Relaxed structures from a DFT study of the ligand transfer F* + HCl → Cl* + HF, which hands Cl to a top Hf atom (originally bonded to 5 F and 1 O) on amorphous HfO2 with 6.7 F per nm²

They can include metastable forms and reference structures, such as a clean host or a free molecule. Learned potentials proposed many of the starting structures, and made any amorphous part.

A slab (ClF8H7Hf28O55), relaxed in r2SCAN+rVV10 with the first 49 atoms held:
99
Lattice="11.0452 0 0 -0.3012 10.8186 0 0 0 27.5" pbc="T T F"
H 3.936 6.808 6
O 4.147 7.473 6.655
H 0.503 1.544 7.021
H 2.618 3.776 7.005
O 1.034 0.885 7.479
O 1.971 3.436 7.627
H 6.892 8.544 7.691
O 1.544 9.102 7.869
O 9.528 8.735 8.066
Hf 3.057 7.979 8.209
H 4.377 10.627 8.22
O 2.018 6.307 8.3
O 4.565 9.685 8.312
O 6.901 8.257 8.61
Hf -0.088 9.996 8.559
O 10.165 4.413 8.75
Hf 2.333 1.742 8.914
O 4.261 1.958 8.916
Hf 1.026 4.792 8.981
H 6.879 6.044 8.958
O 9.872 0.572 9.287
O 6.962 5.309 9.578
O 7.571 2.533 9.751
Hf 8.725 8.243 9.782
O 1.72 0.124 9.932
Hf 5.617 9.168 10.042
O 1.548 3.061 10.13
Hf 8.717 4.309 10.109
O 3.958 7.954 10.117
Hf 5.618 2.347 10.356
O 9.403 6.454 10.389
O 10.53 9.066 10.431
O 5.564 0.263 10.567
Hf 8.797 1.012 10.78
O 7.66 9.826 10.836
O 0.983 5.385 10.872
O 5.046 4.194 10.951
O 6.887 7.56 10.973
O 9.74 2.813 11.215
Hf 6.206 5.764 11.69
O 1.466 8.172 11.661
Hf 0.733 10.249 11.7
Hf -0.152 6.857 11.828
Hf 0.517 3.438 11.92
O 7.726 4.499 11.956
O 4.279 2.079 12.061
O 6.846 1.814 12.203
Hf 3.387 7.977 12.179
O 5.192 9.052 12.168
O 9.964 0.185 12.255
O 0.992 1.504 12.343
O 4.19 6.147 12.363
O 10.289 5.047 12.607
O 2.794 10.203 12.581
Hf 5.135 0.302 12.656
Hf 7.387 8.708 12.736
Hf 4.022 3.966 12.798
O 9.411 8.124 12.801
O 2.039 4.128 13.177
O 6.861 6.835 13.391
O 6.684 10.446 13.517
Hf 7.376 3.169 13.621
O 5.766 4.359 13.661
O 0.436 9.906 13.719
O 0.396 6.866 13.927
Hf 10.759 1.08 13.982
O -0.047 3.161 14.238
O 2.966 8.107 14.229
O 8.811 1.786 14.3
O 3.769 2.776 14.527
O 4.453 0.153 14.589
Hf 10.283 5.139 14.59
O 8.294 4.742 14.754
Hf 10.143 8.616 14.75
Hf 2.228 10.123 14.766
O 7.899 8.683 14.891
O 1.542 1.213 15.016
Hf 1.898 3.345 15.119
Hf 7.877 0.196 15.166
O 6.454 1.792 15.204
Hf 7.501 6.624 15.248
O 9.581 10.526 15.322
O 3.291 5.236 15.369
Hf 1.894 6.873 15.401
O 9.489 6.829 15.615
F 5.485 7.194 15.729
O 0.828 5.044 15.841
Hf 4.559 1.681 15.943
O 0.949 8.634 15.858
F 3.271 0.037 16.625
F 5.2 3.668 16.618
Hf 4.625 5.595 16.763
F 2.836 2.722 16.873
F 6.776 5.661 16.939
F 3.163 7.137 17.039
F 7.006 10.582 17.059
H 6.442 0.45 17.851
Cl 5.454 1.234 18.434
F 4.222 5.327 18.591

A slab (ClF8H7Hf28O55), relaxed in r2SCAN+rVV10 with the first 49 atoms held:
99
Lattice="11.0452 0 0 -0.3012 10.8186 0 0 0 27.5" pbc="T T F"
H 3.936 6.808 6
O 4.147 7.473 6.655
H 0.503 1.544 7.021
H 2.618 3.776 7.005
O 1.034 0.885 7.479
O 1.971 3.436 7.627
H 6.892 8.544 7.691
O 1.544 9.102 7.869
O 9.528 8.735 8.066
Hf 3.057 7.979 8.209
H 4.377 10.627 8.22
O 2.018 6.307 8.3
O 4.565 9.685 8.312
O 6.901 8.257 8.61
Hf -0.088 9.996 8.559
O 10.165 4.413 8.75
Hf 2.333 1.742 8.914
O 4.261 1.958 8.916
Hf 1.026 4.792 8.981
H 6.879 6.044 8.958
O 9.872 0.572 9.287
O 6.962 5.309 9.578
O 7.571 2.533 9.751
Hf 8.725 8.243 9.782
O 1.72 0.124 9.932
Hf 5.617 9.168 10.042
O 1.548 3.061 10.13
Hf 8.717 4.309 10.109
O 3.958 7.954 10.117
Hf 5.618 2.347 10.356
O 9.403 6.454 10.389
O 10.53 9.066 10.431
O 5.564 0.263 10.567
Hf 8.797 1.012 10.78
O 7.66 9.826 10.836
O 0.983 5.385 10.872
O 5.046 4.194 10.951
O 6.887 7.56 10.973
O 9.74 2.813 11.215
Hf 6.206 5.764 11.69
O 1.466 8.172 11.661
Hf 0.733 10.249 11.7
Hf -0.152 6.857 11.828
Hf 0.517 3.438 11.92
O 7.726 4.499 11.956
O 4.279 2.079 12.061
O 6.846 1.814 12.203
Hf 3.387 7.977 12.179
O 5.192 9.052 12.168
O 9.949 0.183 12.266
O 0.977 1.498 12.354
O 4.184 6.15 12.359
O 10.295 5.047 12.616
O 2.776 10.201 12.587
Hf 5.157 0.321 12.656
Hf 7.393 8.703 12.735
Hf 4.038 3.959 12.817
O 9.412 8.122 12.819
O 2.048 4.095 13.176
O 6.874 6.835 13.387
O 6.706 10.452 13.501
Hf 7.389 3.172 13.614
O 5.78 4.392 13.65
O 0.42 9.9 13.732
O 0.406 6.857 13.934
Hf 10.735 1.066 13.996
O -0.048 3.149 14.243
O 2.971 8.102 14.24
O 8.806 1.78 14.332
O 3.786 2.72 14.536
O 4.454 0.126 14.568
Hf 10.297 5.128 14.599
O 8.306 4.74 14.77
Hf 10.132 8.621 14.77
Hf 2.234 10.123 14.759
O 7.872 8.674 14.917
O 1.526 1.191 15.038
O 6.425 1.874 15.006
Hf 1.915 3.299 15.109
Hf 7.804 0.203 15.176
Hf 7.5 6.615 15.248
O 3.322 5.217 15.299
Hf 1.892 6.866 15.395
O 9.532 10.516 15.359
O 9.493 6.827 15.62
F 5.456 7.145 15.693
O 0.858 5.026 15.837
Hf 4.65 1.625 15.937
O 0.956 8.618 15.871
F 5.304 3.648 16.509
F 3.326 0.033 16.634
F 6.524 0.029 16.717
Hf 4.62 5.533 16.706
F 2.888 2.742 16.861
F 6.769 5.69 16.967
F 3.152 7.002 17.103
F 4.221 4.962 18.513
Cl 5.032 1.819 18.747
H 4.598 3.05 18.78

A slab (ClF8H7Hf28O55), relaxed in r2SCAN+rVV10 with the first 49 atoms held:
99
Lattice="11.0452 0 0 -0.3012 10.8186 0 0 0 27.5" pbc="T T F"
H 3.936 6.808 6
O 4.147 7.473 6.655
H 0.503 1.544 7.021
H 2.618 3.776 7.005
O 1.034 0.885 7.479
O 1.971 3.436 7.627
H 6.892 8.544 7.691
O 1.544 9.102 7.869
O 9.528 8.735 8.066
Hf 3.057 7.979 8.209
H 4.377 10.627 8.22
O 2.018 6.307 8.3
O 4.565 9.685 8.312
O 6.901 8.257 8.61
Hf -0.088 9.996 8.559
O 10.165 4.413 8.75
Hf 2.333 1.742 8.914
O 4.261 1.958 8.916
Hf 1.026 4.792 8.981
H 6.879 6.044 8.958
O 9.872 0.572 9.287
O 6.962 5.309 9.578
O 7.571 2.533 9.751
Hf 8.725 8.243 9.782
O 1.72 0.124 9.932
Hf 5.617 9.168 10.042
O 1.548 3.061 10.13
Hf 8.717 4.309 10.109
O 3.958 7.954 10.117
Hf 5.618 2.347 10.356
O 9.403 6.454 10.389
O 10.53 9.066 10.431
O 5.564 0.263 10.567
Hf 8.797 1.012 10.78
O 7.66 9.826 10.836
O 0.983 5.385 10.872
O 5.046 4.194 10.951
O 6.887 7.56 10.973
O 9.74 2.813 11.215
Hf 6.206 5.764 11.69
O 1.466 8.172 11.661
Hf 0.733 10.249 11.7
Hf -0.152 6.857 11.828
Hf 0.517 3.438 11.92
O 7.726 4.499 11.956
O 4.279 2.079 12.061
O 6.846 1.814 12.203
Hf 3.387 7.977 12.179
O 5.192 9.052 12.168
O 9.951 0.183 12.266
O 0.98 1.499 12.352
O 4.183 6.147 12.361
O 10.296 5.044 12.612
O 2.781 10.2 12.585
Hf 5.147 0.314 12.654
Hf 7.39 8.707 12.736
Hf 4.036 3.962 12.81
O 9.41 8.12 12.81
O 2.051 4.106 13.181
O 6.863 6.839 13.387
O 6.693 10.454 13.507
Hf 7.386 3.169 13.619
O 5.775 4.388 13.656
O 0.422 9.899 13.727
O 0.402 6.859 13.931
Hf 10.741 1.069 13.996
O -0.041 3.151 14.247
O 2.97 8.099 14.232
O 8.809 1.784 14.323
O 3.794 2.754 14.549
O 4.443 0.15 14.573
Hf 10.294 5.132 14.595
O 8.306 4.741 14.756
Hf 10.135 8.616 14.763
Hf 2.229 10.119 14.755
O 7.883 8.677 14.902
O 1.541 1.188 15.03
O 6.432 1.89 15.066
Hf 1.912 3.32 15.124
Hf 7.823 0.193 15.175
Hf 7.5 6.612 15.241
O 3.306 5.209 15.371
Hf 1.9 6.864 15.399
O 9.545 10.516 15.355
O 9.49 6.826 15.619
F 5.481 7.16 15.734
O 0.843 5.033 15.843
Hf 4.632 1.65 15.934
O 0.953 8.622 15.865
F 5.226 3.614 16.701
F 3.028 10.808 16.653
F 6.324 10.753 16.733
Hf 4.634 5.56 16.764
F 2.84 2.695 16.865
F 6.782 5.633 16.935
F 3.171 7.105 17.048
H 4.223 0.306 18.615
F 4.246 5.318 18.605
Cl 4.884 1.405 18.754
